Relaxed structures: In0.1875Al0.75Ga0.0625As/Al0.4375Ga0.5625As0.8125Sb0.1875 on GaAs(001)

Each layer is strained to the substrate's lattice, and an alloy is one quasirandom cell.

A superlattice of the two layers (Al30As43Ga14In4Sb5), relaxed in r2SCAN:
96
Lattice="7.9917 0 0 0 7.9917 0 0 0 34.9869" pbc="T T T"
Al 4.027 0.003 0.731
Al 4 3.983 0.659
In 7.955 0.095 0.848
Ga 0.001 3.911 0.781
As 2.046 3.961 2.145
As 5.949 3.969 2.162
As 2.124 0.018 2.266
As 5.857 0.012 2.338
Al 5.956 5.942 3.638
Al 2.031 5.955 3.581
Al 2.057 2.023 3.654
Al 5.936 2.037 3.68
As 0.009 2.094 4.999
As 0.022 5.887 4.959
As 3.967 5.973 5.082
As 3.988 2.007 5.162
Al 0.028 4.009 6.511
Al 3.975 4.017 6.539
In 0.025 7.971 6.515
Al 3.971 7.96 6.541
As 5.994 4.097 7.888
As 2.007 3.998 7.985
As 5.9 7.887 8.007
As 2.092 7.99 8.103
Al 2.033 2.037 9.466
In 5.956 2.034 9.464
Al 2.029 5.955 9.465
Al 5.962 5.952 9.465
As 0.001 5.892 10.824
As 0.098 2.097 10.919
As 3.993 5.967 10.947
As 3.891 2.015 11.042
Ga 0.018 4.021 12.398
Al 3.983 4.014 12.433
In 0.033 7.963 12.381
Al 3.969 7.967 12.391
As 6.004 4.006 13.832
As 1.993 4.024 13.868
As 2.096 7.971 13.948
As 5.904 7.986 13.86
Al 5.997 1.991 15.246
Al 2.001 2.02 15.288
Al 2.008 5.978 15.344
Al 5.983 6.006 15.271
As 4.018 2.013 16.674
As 7.976 1.983 16.696
As 4.022 5.995 16.738
As 7.965 6.016 16.715
Ga 3.996 0.037 18.135
Al 4.101 3.977 18.106
Al 7.888 3.998 18.1
Al 0.004 0.006 18.167
As 2.016 0.038 19.6
As 5.979 0.035 19.563
Sb 2.006 3.973 19.622
As 5.987 3.971 19.631
Ga 5.926 6.036 20.97
Al 5.987 1.965 21.072
Ga 2.107 6.095 21.074
Al 2 1.901 21.189
As 4.046 6.034 22.535
Sb 7.978 6.019 22.537
As 7.953 1.937 22.551
As 4.03 1.962 22.554
Ga 4.07 4.002 23.926
Ga 4.014 0 24.031
Al 7.872 3.88 24.002
Ga 7.979 0.062 24.115
As 2.015 0.021 25.497
As 5.977 0.02 25.486
Sb 2.002 3.995 25.488
As 5.96 3.984 25.494
Al 5.981 1.979 26.92
Ga 5.991 6.026 26.897
Ga 2.013 1.92 27.022
Ga 1.995 6.093 27.003
As 4.034 1.952 28.378
As 7.955 1.963 28.388
As 4.027 6.041 28.375
As 7.953 6.033 28.384
Al 4.086 3.987 29.704
Al 7.894 4.002 29.757
Ga 4.022 0.013 29.861
Al 7.968 7.99 29.871
As 5.957 3.973 31.248
As 2.01 0.026 31.281
As 5.986 0.018 31.316
Sb 2.026 3.979 31.256
Al 5.973 2.014 32.749
Ga 5.898 5.976 32.669
Ga 2.113 6.078 32.744
Al 2.015 1.914 32.84
As 4.021 1.968 34.246
As 7.967 2.068 34.175
Sb 7.981 5.939 34.186
As 4.026 6.014 34.25
